Relaxed structures: Fd-3m Gd2Ti2O7(100) on Ia-3 Lu2O3(100)

2 cells of Gd2Ti2O7(100) on 1 of Lu2O3(100), with [001] along [001]; the film is strained by +1.1% and +1.1% in the plane and −0.6% along its normal. The learned potential PET-MAD placed the film on the substrate, for up to three pairs of terminations. DFT then relaxed up to 6 Å on each side of the interface, with the rest of the substrate held and the rest of the film rigid, and the same atoms of each slab alone.

The interface (32 Gd, 64 Lu, 208 O and 32 Ti atoms), relaxed in r2SCAN+rVV10:
336
Lattice="10.2395 0 0 0 10.2395 0 0 0 60.48" pbc="T T F"
O 6.517 3.846 7.458
O 8.832 6.405 7.455
Lu 7.676 5.127 8.597
Lu 5.659 2.553 8.691
Lu 9.704 7.688 8.694
Lu 2.559 0.004 9.084
O 3.798 1.747 9.479
O 1.325 8.504 9.478
O 6.299 6.54 9.748
O 6.686 1.093 9.767
O 9.054 3.707 9.751
O 8.674 9.147 9.765
O 1.27 1.055 10.258
O 6.228 3.75 10.297
O 9.127 6.491 10.294
O 3.849 9.192 10.259
Lu 7.818 2.479 10.99
Lu 7.538 7.766 10.988
Lu 5.226 0.359 11.099
Lu 10.132 9.886 11.099
Lu 2.593 2.447 11.185
Lu 9.99 4.841 11.216
Lu 5.369 5.402 11.216
Lu 2.527 7.798 11.185
O 3.978 3.891 12.136
O 1.143 6.353 12.135
O 9.189 1.201 12.181
O 6.17 9.043 12.182
O 1.203 3.571 12.432
O 3.92 6.671 12.431
O 3.575 1.12 12.464
O 8.62 3.979 12.546
O 6.742 6.266 12.544
O 1.545 9.122 12.464
O 6.389 1.565 12.611
O 8.974 8.679 12.611
Lu 2.561 5.123 13.323
Lu 7.679 0.001 13.393
Lu 4.814 2.562 13.702
Lu 9.9 2.554 13.711
Lu 0.304 7.681 13.703
Lu 5.458 7.688 13.709
Lu 2.559 0 14.057
Lu 7.678 5.121 14.097
O 1.23 1.562 14.845
O 6.349 3.558 14.845
O 9.01 6.682 14.845
O 3.89 8.678 14.845
O 8.678 1.11 14.965
O 3.558 4.01 14.965
O 1.562 6.229 14.965
O 6.682 9.13 14.965
O 4.01 1.23 15.298
O 9.13 3.89 15.298
O 6.229 6.349 15.298
O 1.11 9.01 15.298
Lu 0 0.339 16.295
Lu 2.56 2.56 16.295
Lu 7.68 2.56 16.295
Lu 5.12 4.78 16.295
Lu 0 5.459 16.295
Lu 2.56 7.68 16.295
Lu 7.68 7.68 16.295
Lu 5.12 9.9 16.295
O 6.229 1.23 17.293
O 1.11 3.89 17.293
O 4.01 6.349 17.293
O 9.13 9.01 17.293
O 1.562 1.11 17.626
O 6.682 4.01 17.626
O 8.678 6.229 17.626
O 3.558 9.13 17.626
O 9.01 1.562 17.746
O 3.89 3.558 17.746
O 1.23 6.682 17.746
O 6.349 8.678 17.746
Lu 7.68 0 18.516
Lu 2.56 5.12 18.516
Lu 0.339 2.56 18.855
Lu 5.459 2.56 18.855
Lu 4.78 7.68 18.855
Lu 9.9 7.68 18.855
Lu 2.56 0 19.195
Lu 7.68 5.12 19.195
O 3.89 1.562 19.965
O 9.01 3.558 19.965
O 6.349 6.682 19.965
O 1.23 8.678 19.965
O 6.682 1.11 20.085
O 1.562 4.01 20.085
O 3.558 6.229 20.085
O 8.678 9.13 20.085
O 1.11 1.23 20.417
O 6.229 3.89 20.417
O 9.13 6.349 20.417
O 4.01 9.01 20.417
Lu 5.12 0.339 21.415
Lu 2.56 2.56 21.415
Lu 7.68 2.56 21.415
Lu 0 4.78 21.415
Lu 5.12 5.459 21.415
Lu 2.56 7.68 21.415
Lu 7.68 7.68 21.415
Lu 0 9.9 21.415
O 9.13 1.23 22.413
O 4.01 3.89 22.413
O 1.11 6.349 22.413
O 6.229 9.01 22.413
O 3.558 1.11 22.745
O 8.678 4.01 22.745
O 6.682 6.229 22.745
O 1.562 9.13 22.745
O 6.349 1.562 22.865
O 1.23 3.558 22.866
O 3.89 6.682 22.866
O 9.01 8.678 22.866
Lu 2.557 5.12 23.585
Lu 7.673 10.227 23.593
Lu 4.756 2.54 23.978
Lu 9.931 2.557 23.958
Lu 0.349 7.684 23.995
Lu 5.433 7.686 24.008
Lu 2.59 10.211 24.326
Lu 7.679 5.146 24.378
O 1.271 1.549 25.046
O 8.696 1.087 25.113
O 3.473 3.963 25.138
O 3.887 8.656 25.141
O 6.287 3.618 25.194
O 1.619 6.241 25.151
O 6.668 9.152 25.212
O 9.042 6.67 25.286
O 4.067 1.191 25.529
O 9.087 3.877 25.517
O 1.103 9.005 25.506
O 6.253 6.379 25.588
Lu 7.671 2.382 26.341
Lu 4.858 4.822 26.432
Lu 0.237 5.361 26.443
Lu 0.065 0.35 26.493
Lu 7.652 7.88 26.516
Lu 2.634 2.451 26.648
Lu 2.463 7.742 26.696
Lu 5.08 9.898 26.658
O 8.979 9.23 27.444
O 6.446 1.093 27.475
O 1.11 3.753 27.495
O 3.938 6.353 27.534
O 9.041 1.761 27.789
O 1.523 1.059 27.853
O 3.923 3.64 27.858
O 1.186 6.497 27.899
O 3.619 9.056 27.937
O 6.407 8.56 28.13
Lu 7.87 0.194 28.68
Lu 2.526 5.016 28.803
Lu 0.435 2.302 29.038
Lu 4.662 7.685 29.056
O 1.582 3.639 30.178
O 9.146 1.122 30.382
O 3.555 6.105 30.394
O 5.354 7.917 31.015
Ti 4.201 6.684 32.076
Ti 9.306 1.296 32.219
Gd 2.053 3.832 32.259
Gd 6.948 8.618 32.368
O 0.506 2.195 32.921
O 2.903 7.536 32.933
O 9.027 9.855 32.913
O 8.03 2.267 32.981
O 3.978 4.955 33.001
O 2.362 0.073 33.304
O 0.641 5.095 33.252
O 7.452 5.139 33.325
O 5.808 10.137 33.262
O 5.532 7.249 33.411
O 3.033 2.712 33.968
O 8.122 7.764 34.049
Gd 9.166 4.011 34.187
Gd 4.035 9.166 34.232
Ti 1.802 1.268 34.434
Ti 6.875 6.305 34.511
Gd 1.576 6.488 34.634
Gd 6.657 1.344 34.66
Ti 4.173 4.07 34.676
Ti 9.268 9.136 34.701
O 0.353 0.204 35.321
O 5.527 5.236 35.464
O 5.124 2.697 35.635
O 0.043 7.859 35.641
O 8.096 2.725 35.725
O 0.859 2.781 35.74
O 2.929 4.91 35.695
O 2.994 7.868 35.739
O 8.041 10.014 35.707
O 2.979 0.593 35.776
O 8.169 5.641 35.793
O 6.054 7.804 35.869
O 5.515 0.176 36.346
O 0.463 5.355 36.388
Gd 9.435 1.527 36.986
Ti 1.598 3.921 36.997
Gd 6.871 4.006 37.045
Gd 4.316 6.643 37.012
Ti 6.724 9.024 37.017
Gd 1.747 9.134 37.042
Ti 4.237 1.4 37.085
Ti 9.349 6.501 37.094
O 2.975 2.737 37.809
O 8.095 7.856 37.809
O 0.419 0.176 38.288
O 3.435 0.183 38.29
O 7.638 0.169 38.295
O 5.543 2.275 38.283
O 0.413 3.196 38.286
O 2.519 5.288 38.295
O 5.539 5.296 38.288
O 8.555 5.303 38.29
O 0.424 7.394 38.283
O 5.532 8.316 38.286
O 8.101 2.734 38.764
O 2.981 7.854 38.764
Ti 6.849 1.445 39.489
Gd 4.256 3.99 39.519
Ti 1.729 6.565 39.489
Gd 9.376 9.11 39.519
Gd 1.69 1.44 39.571
Ti 9.423 4 39.588
Gd 6.81 6.56 39.571
Ti 4.303 9.12 39.588
O 5.539 0.175 40.327
O 0.419 5.295 40.327
O 8.089 0.639 40.811
O 2.978 2.737 40.805
O 5.994 2.743 40.803
O 10.198 2.732 40.801
O 8.104 4.833 40.812
O 2.969 5.759 40.811
O 0.874 7.863 40.803
O 5.078 7.852 40.801
O 8.098 7.856 40.805
O 2.984 9.953 40.812
O 0.416 0.179 41.286
O 5.535 5.298 41.286
Ti 6.825 3.958 42.034
Ti 1.706 9.078 42.034
Ti 9.373 1.396 42.08
Gd 4.263 1.466 42.072
Gd 1.711 4.037 42.056
Ti 4.253 6.515 42.08
Gd 9.383 6.586 42.072
Gd 6.83 9.157 42.056
O 8.095 2.737 42.846
O 2.975 7.856 42.846
O 2.519 0.169 43.331
O 5.539 0.176 43.325
O 8.555 0.183 43.326
O 0.424 2.275 43.32
O 5.532 3.196 43.322
O 0.419 5.296 43.325
O 3.435 5.303 43.326
O 7.638 5.288 43.331
O 5.543 7.394 43.32
O 0.413 8.316 43.322
O 2.981 2.734 43.8
O 8.101 7.854 43.8
Ti 1.729 1.445 44.525
Ti 6.849 6.565 44.525
Gd 6.81 1.44 44.607
Ti 4.303 4 44.624
Gd 9.376 3.99 44.556
Gd 1.69 6.56 44.607
Gd 4.256 9.11 44.556
Ti 9.423 9.12 44.624
O 0.419 0.175 45.363
O 5.539 5.295 45.363
O 2.969 0.639 45.847
O 0.874 2.743 45.84
O 5.078 2.732 45.838
O 8.098 2.737 45.842
O 2.984 4.833 45.848
O 8.089 5.759 45.847
O 2.978 7.856 45.842
O 5.994 7.863 45.84
O 10.198 7.852 45.838
O 8.104 9.953 45.848
O 5.535 0.179 46.323
O 0.416 5.298 46.323
Gd 9.423 1.424 47.05
Ti 1.747 3.983 47.044
Gd 4.303 6.544 47.05
Ti 6.867 9.103 47.044
Ti 4.357 1.52 47.099
Gd 6.809 4.015 47.137
Ti 9.477 6.639 47.099
Gd 1.69 9.135 47.137
O 2.969 2.739 47.758
O 8.089 7.859 47.758
O 5.681 2.189 48.145
O 0.561 7.309 48.145
O 7.797 0.181 48.329
O 2.678 5.301 48.329
O 0.466 0.251 48.385
O 5.586 5.371 48.385
O 3.403 0.296 48.515
O 8.523 5.416 48.515
O 0.543 3.241 48.601
O 5.663 8.361 48.601
O 8.226 2.853 48.653
O 3.106 7.973 48.653
Ti 7.094 1.491 49.475
Gd 1.864 1.666 49.531
Ti 9.422 4.218 49.543
Ti 1.974 6.611 49.475
Gd 6.984 6.786 49.531
Ti 4.303 9.338 49.543
Gd 4.208 4.47 49.943
Gd 9.327 9.59 49.943
O 5.624 0.296 50.151
O 0.504 5.416 50.151
O 6.045 2.942 50.492
O 0.925 8.062 50.492
O 8.196 1.033 50.781
O 3.076 6.153 50.781
O 3.302 2.631 50.874
O 8.422 7.751 50.874
O 0.843 0.362 51.181
O 5.963 5.482 51.181
O 8.639 4.421 51.291
O 3.519 9.541 51.291
Gd 4.861 1.545 51.768
Ti 6.813 4.001 51.76
Gd 9.981 6.665 51.768
Ti 1.693 9.12 51.76
O 6.019 3.012 53.015
O 0.899 8.132 53.015

The strained slab of Fd-3m Gd2Ti2O7(100) alone (32 Gd, 112 O and 32 Ti atoms), relaxed in r2SCAN+rVV10:
176
Lattice="10.2395 0 0 0 10.2395 0 0 0 35.84" pbc="T T F"
O 0.143 2.221 6.91
O 5.263 7.341 6.91
Gd 1.661 3.394 8.123
Gd 6.781 8.513 8.123
Ti 9.404 1.461 8.185
Ti 4.285 6.581 8.185
O 7.936 2.347 8.747
O 3.867 4.777 8.703
O 2.816 7.467 8.747
O 8.987 9.896 8.703
O 0.563 4.964 9.034
O 5.683 10.084 9.034
O 2.14 0.132 9.151
O 7.26 5.252 9.151
O 0.234 2.231 9.443
O 5.354 7.351 9.442
O 2.869 2.672 9.826
O 7.989 7.792 9.826
Gd 8.952 4.081 9.991
Gd 3.832 9.201 9.991
Gd 6.628 1.289 10.423
Gd 1.508 6.409 10.423
Ti 1.669 1.21 10.47
Ti 4.07 3.987 10.453
Ti 6.789 6.33 10.47
Ti 9.19 9.107 10.453
O 0.317 0.073 11.303
O 5.437 5.193 11.303
O 5.046 2.636 11.397
O 10.166 7.756 11.397
O 2.872 4.871 11.498
O 7.992 9.991 11.498
O 2.978 0.506 11.64
O 8.041 2.702 11.553
O 8.098 5.626 11.64
O 2.922 7.822 11.553
O 0.957 2.625 11.796
O 6.077 7.744 11.797
O 5.529 0.19 12.229
O 0.409 5.31 12.229
Gd 9.402 1.506 12.845
Gd 4.282 6.626 12.845
Ti 4.242 1.377 12.937
Ti 1.608 3.905 12.894
Gd 6.841 3.978 12.912
Ti 9.362 6.496 12.937
Ti 6.728 9.025 12.894
Gd 1.722 9.098 12.912
O 2.966 2.736 13.67
O 8.086 7.856 13.67
O 0.41 0.176 14.149
O 5.535 2.274 14.144
O 0.404 3.196 14.147
O 5.53 5.296 14.149
O 0.415 7.394 14.144
O 5.523 8.316 14.147
O 3.426 0.183 14.151
O 7.629 0.168 14.156
O 2.51 5.288 14.156
O 8.546 5.303 14.151
O 8.092 2.734 14.625
O 2.972 7.854 14.625
Ti 6.84 1.444 15.35
Ti 1.72 6.564 15.35
Gd 1.681 1.44 15.432
Gd 4.247 3.99 15.38
Ti 9.414 4 15.449
Gd 6.801 6.559 15.432
Ti 4.294 9.12 15.449
Gd 9.367 9.11 15.38
O 5.53 0.175 16.188
O 0.411 5.295 16.188
O 8.08 0.639 16.672
O 2.969 2.736 16.666
O 5.985 2.743 16.664
O 10.189 2.732 16.662
O 8.095 4.833 16.673
O 2.96 5.759 16.672
O 0.865 7.863 16.664
O 5.069 7.852 16.662
O 8.089 7.856 16.666
O 2.975 9.952 16.673
O 0.407 0.178 17.148
O 5.527 5.298 17.148
Ti 9.364 1.395 17.941
Gd 4.254 1.466 17.933
Gd 1.702 4.037 17.916
Ti 6.816 3.957 17.895
Ti 4.244 6.515 17.941
Gd 9.374 6.586 17.933
Ti 1.697 9.077 17.895
Gd 6.822 9.157 17.916
O 8.086 2.736 18.707
O 2.966 7.856 18.707
O 2.51 0.168 19.192
O 5.53 0.176 19.186
O 8.546 0.183 19.187
O 0.415 2.274 19.181
O 5.523 3.196 19.183
O 0.41 5.296 19.186
O 3.426 5.303 19.187
O 7.629 5.288 19.192
O 5.535 7.394 19.181
O 0.404 8.316 19.183
O 2.972 2.734 19.662
O 8.092 7.854 19.662
Ti 1.72 1.444 20.386
Gd 9.367 3.99 20.417
Ti 6.84 6.564 20.386
Gd 4.247 9.11 20.417
Gd 6.801 1.44 20.468
Ti 4.294 4 20.485
Gd 1.681 6.559 20.468
Ti 9.414 9.12 20.485
O 0.411 0.175 21.224
O 5.53 5.295 21.224
O 2.96 0.639 21.708
O 0.865 2.743 21.701
O 5.069 2.732 21.699
O 8.089 2.736 21.703
O 2.975 4.833 21.709
O 8.08 5.759 21.708
O 2.969 7.856 21.703
O 5.985 7.863 21.701
O 10.189 7.852 21.699
O 8.095 9.952 21.709
O 5.527 0.178 22.184
O 0.407 5.298 22.184
Gd 9.414 1.424 22.911
Ti 1.738 3.983 22.904
Gd 4.294 6.543 22.911
Ti 6.858 9.103 22.904
Ti 4.348 1.519 22.96
Gd 6.8 4.015 22.998
Ti 9.468 6.639 22.96
Gd 1.681 9.135 22.998
O 2.96 2.739 23.619
O 8.08 7.859 23.619
O 5.672 2.189 24.006
O 0.552 7.309 24.006
O 7.788 0.181 24.189
O 0.457 0.251 24.246
O 2.668 5.301 24.189
O 5.577 5.371 24.246
O 3.394 0.296 24.376
O 8.514 5.416 24.376
O 8.217 2.853 24.514
O 0.534 3.241 24.462
O 3.097 7.973 24.514
O 5.654 8.361 24.462
Ti 7.085 1.491 25.336
Ti 1.965 6.611 25.336
Gd 1.855 1.666 25.392
Ti 9.413 4.218 25.404
Gd 6.975 6.785 25.392
Ti 4.294 9.338 25.404
Gd 4.199 4.47 25.804
Gd 9.318 9.589 25.804
O 5.615 0.296 26.012
O 0.495 5.415 26.012
O 6.036 2.942 26.353
O 0.916 8.062 26.353
O 8.187 1.033 26.642
O 3.067 6.153 26.642
O 3.293 2.631 26.735
O 8.413 7.75 26.735
O 0.834 0.362 27.042
O 5.954 5.481 27.042
O 8.63 4.421 27.151
O 3.51 9.541 27.151
Gd 4.852 1.545 27.629
Ti 6.804 4 27.621
Gd 9.972 6.665 27.629
Ti 1.684 9.12 27.621
O 6.01 3.012 28.876
O 0.89 8.132 28.876

The interface (32 Gd, 64 Lu, 208 O and 32 Ti atoms), relaxed in r2SCAN+rVV10:
336
Lattice="10.2395 0 0 0 10.2395 0 0 0 60.48" pbc="T T F"
O 6.517 3.846 7.526
O 8.832 6.405 7.523
Lu 7.676 5.127 8.666
Lu 5.659 2.553 8.759
Lu 9.704 7.688 8.762
Lu 2.559 0.004 9.152
O 3.798 1.747 9.547
O 1.325 8.504 9.547
O 6.686 1.093 9.835
O 9.054 3.707 9.819
O 6.299 6.54 9.816
O 8.674 9.147 9.833
O 1.27 1.055 10.326
O 3.849 9.192 10.327
O 6.228 3.75 10.365
O 9.127 6.491 10.363
Lu 7.818 2.479 11.058
Lu 7.538 7.766 11.056
Lu 5.226 0.359 11.168
Lu 10.132 9.886 11.168
Lu 2.593 2.447 11.253
Lu 9.99 4.841 11.284
Lu 5.369 5.402 11.284
Lu 2.527 7.798 11.253
O 9.189 1.201 12.249
O 3.978 3.891 12.204
O 1.143 6.353 12.203
O 6.17 9.043 12.25
O 3.575 1.12 12.532
O 1.203 3.571 12.5
O 3.92 6.671 12.499
O 1.545 9.122 12.532
O 8.62 3.979 12.614
O 6.742 6.266 12.612
O 6.389 1.565 12.68
O 8.974 8.679 12.679
Lu 2.561 5.123 13.391
Lu 7.679 0.001 13.461
Lu 4.814 2.562 13.771
Lu 9.9 2.554 13.779
Lu 0.304 7.681 13.771
Lu 5.458 7.688 13.778
Lu 2.559 0 14.125
Lu 7.678 5.121 14.166
O 1.23 1.562 14.913
O 6.349 3.558 14.913
O 9.01 6.682 14.913
O 3.89 8.678 14.913
O 8.678 1.11 15.034
O 3.558 4.01 15.034
O 1.562 6.229 15.034
O 6.682 9.13 15.034
O 4.01 1.23 15.366
O 9.13 3.89 15.366
O 6.229 6.349 15.366
O 1.11 9.01 15.366
Lu 0 0.339 16.364
Lu 2.56 2.56 16.364
Lu 7.68 2.56 16.364
Lu 5.12 4.78 16.364
Lu 0 5.459 16.364
Lu 2.56 7.68 16.364
Lu 7.68 7.68 16.364
Lu 5.12 9.9 16.364
O 6.229 1.23 17.361
O 1.11 3.89 17.361
O 4.01 6.349 17.361
O 9.13 9.01 17.361
O 1.562 1.11 17.694
O 6.682 4.01 17.694
O 8.678 6.229 17.694
O 3.558 9.13 17.694
O 9.01 1.562 17.814
O 3.89 3.558 17.814
O 1.23 6.682 17.814
O 6.349 8.678 17.814
Lu 7.68 0 18.584
Lu 2.56 5.12 18.584
Lu 0.339 2.56 18.924
Lu 5.459 2.56 18.924
Lu 4.78 7.68 18.924
Lu 9.9 7.68 18.924
Lu 2.56 0 19.263
Lu 7.68 5.12 19.263
O 3.89 1.562 20.033
O 9.01 3.558 20.033
O 6.349 6.682 20.033
O 1.23 8.678 20.033
O 6.682 1.11 20.153
O 1.562 4.01 20.153
O 3.558 6.229 20.153
O 8.678 9.13 20.153
O 1.11 1.23 20.485
O 6.229 3.89 20.485
O 9.13 6.349 20.485
O 4.01 9.01 20.485
Lu 5.12 0.339 21.483
Lu 2.56 2.56 21.483
Lu 7.68 2.56 21.483
Lu 0 4.78 21.483
Lu 5.12 5.459 21.483
Lu 2.56 7.68 21.483
Lu 7.68 7.68 21.483
Lu 0 9.9 21.483
O 9.13 1.23 22.481
O 4.01 3.89 22.481
O 1.11 6.349 22.481
O 6.229 9.01 22.481
O 3.558 1.11 22.814
O 8.678 4.01 22.814
O 6.682 6.229 22.814
O 1.562 9.13 22.814
O 6.349 1.562 22.934
O 1.23 3.558 22.934
O 3.89 6.682 22.934
O 9.01 8.678 22.934
Lu 2.556 5.12 23.654
Lu 7.675 10.233 23.666
Lu 4.767 2.548 24.042
Lu 9.928 2.56 24.041
Lu 0.346 7.679 24.058
Lu 5.434 7.681 24.062
Lu 2.563 10.224 24.384
Lu 7.686 5.131 24.454
O 1.252 1.553 25.117
O 8.682 1.099 25.206
O 3.484 3.968 25.196
O 1.617 6.243 25.222
O 3.875 8.665 25.161
O 6.305 3.604 25.283
O 6.671 9.138 25.272
O 9.05 6.661 25.351
O 4.05 1.2 25.57
O 9.107 3.881 25.622
O 6.261 6.374 25.647
O 1.085 9.002 25.563
Lu 7.692 2.387 26.473
Lu 4.861 4.833 26.5
Lu 0.262 5.388 26.549
Lu 0.04 0.32 26.583
Lu 7.668 7.855 26.557
Lu 5.053 9.909 26.639
Lu 2.657 2.468 26.701
Lu 2.455 7.743 26.749
O 6.401 1.067 27.488
O 8.979 9.166 27.517
O 1.16 3.799 27.584
O 3.928 6.379 27.565
O 1.542 1.042 27.866
O 3.948 3.648 27.909
O 3.634 9.066 27.937
O 9.01 1.675 27.963
O 1.236 6.5 28.007
O 6.444 8.524 28.231
Lu 7.719 0.085 28.735
Lu 0.513 2.36 29.021
Lu 2.632 5.04 28.986
Lu 4.7 7.718 29.049
O 1.892 3.391 30.204
O 4.38 5.851 30.229
O 9.497 2.001 30.759
O 7.437 0.141 30.921
O 4.508 8.242 31.127
O 2.051 5.986 31.194
Ti 3.676 6.548 31.757
Ti 8.545 1.239 31.98
Gd 6.356 8.79 32.127
Gd 1.557 3.986 32.164
O 7.479 2.387 33.023
O 5.505 6.7 33.047
O 3.512 4.915 33.08
O 8.981 9.911 33.054
O 2.644 7.729 33.237
O 10.162 2.163 33.293
O 10.224 5.164 33.296
O 5.284 10.136 33.387
O 2.364 2.818 34.078
O 7.411 8.062 34.106
Gd 8.802 3.857 34.215
Gd 1.079 6.706 34.383
Gd 3.595 9.22 34.445
Gd 6.072 1.509 34.581
Ti 0.947 1.753 34.708
Ti 3.543 4.203 34.709
Ti 6.15 6.764 34.678
Ti 8.702 9.301 34.699
O 10.023 0.362 35.517
O 4.896 5.429 35.501
O 2.392 0.671 35.636
O 4.54 2.83 35.643
O 7.548 5.77 35.602
O 9.691 7.953 35.583
O 2.255 5.081 35.708
O 5.228 8.05 35.727
O 7.407 10.21 35.739
O 7.457 2.869 35.761
O 0.135 2.98 35.787
O 2.309 7.992 35.843
O 4.901 0.331 36.423
O 10.048 5.479 36.467
Ti 3.591 1.518 37.02
Gd 6.205 4.174 36.985
Ti 8.738 6.614 36.992
Gd 3.597 6.755 37.022
Gd 1.048 9.275 37.004
Gd 8.691 1.63 37.05
Ti 1.024 4.187 37.117
Ti 6.15 9.256 37.078
O 2.319 2.897 37.802
O 7.439 8.017 37.802
O 2.779 0.344 38.282
O 6.982 0.329 38.287
O 10.002 0.337 38.281
O 4.887 2.435 38.276
O 9.996 3.357 38.278
O 1.862 5.449 38.287
O 4.882 5.457 38.281
O 7.899 5.463 38.282
O 10.007 7.555 38.276
O 4.876 8.476 38.278
O 7.444 2.895 38.756
O 2.325 8.015 38.756
Ti 6.193 1.605 39.481
Gd 3.6 4.151 39.512
Ti 1.073 6.725 39.481
Gd 8.72 9.271 39.512
Gd 1.034 1.6 39.563
Ti 8.766 4.161 39.58
Gd 6.154 6.72 39.563
Ti 3.647 9.281 39.58
O 4.883 0.336 40.319
O 10.003 5.455 40.319
O 7.433 0.8 40.803
O 2.322 2.897 40.798
O 5.337 2.904 40.795
O 9.542 2.893 40.794
O 7.447 4.993 40.804
O 2.313 5.92 40.803
O 0.218 8.023 40.795
O 4.422 8.012 40.794
O 7.442 8.017 40.798
O 2.328 10.113 40.804
O 9.999 0.339 41.279
O 4.879 5.459 41.279
Ti 6.169 4.118 42.027
Gd 1.054 4.198 42.048
Ti 1.049 9.238 42.027
Gd 6.174 9.318 42.048
Gd 3.607 1.627 42.064
Ti 8.717 1.556 42.072
Ti 3.597 6.676 42.072
Gd 8.726 6.747 42.064
O 7.439 2.897 42.838
O 2.319 8.017 42.838
O 1.862 0.329 43.324
O 4.882 0.337 43.317
O 7.899 0.344 43.319
O 10.007 2.435 43.312
O 4.876 3.357 43.315
O 6.982 5.449 43.324
O 2.779 5.463 43.319
O 10.002 5.457 43.317
O 4.887 7.555 43.312
O 9.996 8.476 43.315
O 2.325 2.895 43.793
O 7.444 8.015 43.793
Ti 1.073 1.605 44.517
Gd 8.72 4.151 44.548
Ti 6.193 6.725 44.517
Gd 3.6 9.271 44.548
Gd 6.154 1.6 44.6
Ti 3.647 4.161 44.616
Gd 1.034 6.72 44.6
Ti 8.766 9.281 44.616
O 10.003 0.336 45.355
O 4.883 5.455 45.355
O 2.313 0.8 45.84
O 0.218 2.904 45.832
O 4.422 2.893 45.83
O 7.442 2.897 45.834
O 2.328 4.993 45.84
O 7.433 5.92 45.84
O 2.322 8.017 45.834
O 5.337 8.023 45.832
O 9.542 8.012 45.83
O 7.447 10.113 45.84
O 4.879 0.339 46.315
O 9.999 5.459 46.315
Ti 3.609 1.577 46.947
Ti 8.729 6.697 46.947
Gd 6.165 4.197 47.049
Gd 1.045 9.317 47.049
Gd 8.702 1.611 47.166
Ti 1.093 4.064 47.154
Gd 3.582 6.731 47.166
Ti 6.213 9.184 47.154
O 2.337 2.879 47.742
O 7.457 7.999 47.742
O 10.035 0.306 48.268
O 2.737 0.392 48.282
O 4.824 2.483 48.28
O 4.915 5.426 48.268
O 7.857 5.512 48.282
O 9.944 7.603 48.28
O 10.079 3.255 48.542
O 4.959 8.374 48.542
O 7.086 0.265 48.551
O 7.464 2.879 48.65
O 1.967 5.385 48.551
O 2.344 7.998 48.65
Ti 5.99 1.7 49.435
Ti 8.632 4.348 49.448
Ti 0.87 6.82 49.435
Ti 3.512 9.467 49.448
Gd 1.103 1.528 49.634
Gd 3.668 4.109 49.611
Gd 6.223 6.648 49.634
Gd 8.788 9.229 49.611
O 4.835 0.369 50.273
O 9.955 5.489 50.273
O 5.649 2.853 50.74
O 7.453 4.705 50.72
O 0.529 7.973 50.74
O 2.334 9.825 50.72
O 2.541 2.675 50.762
O 7.661 7.794 50.762
O 9.915 0.407 50.991
O 4.795 5.526 50.991
Gd 3.681 1.542 52.108
Ti 5.872 4.449 52.113
Gd 8.801 6.661 52.108
Ti 0.753 9.569 52.113
O 1.915 0.406 53
O 4.788 3.296 53.008
O 7.035 5.526 53
O 9.908 8.415 53.008
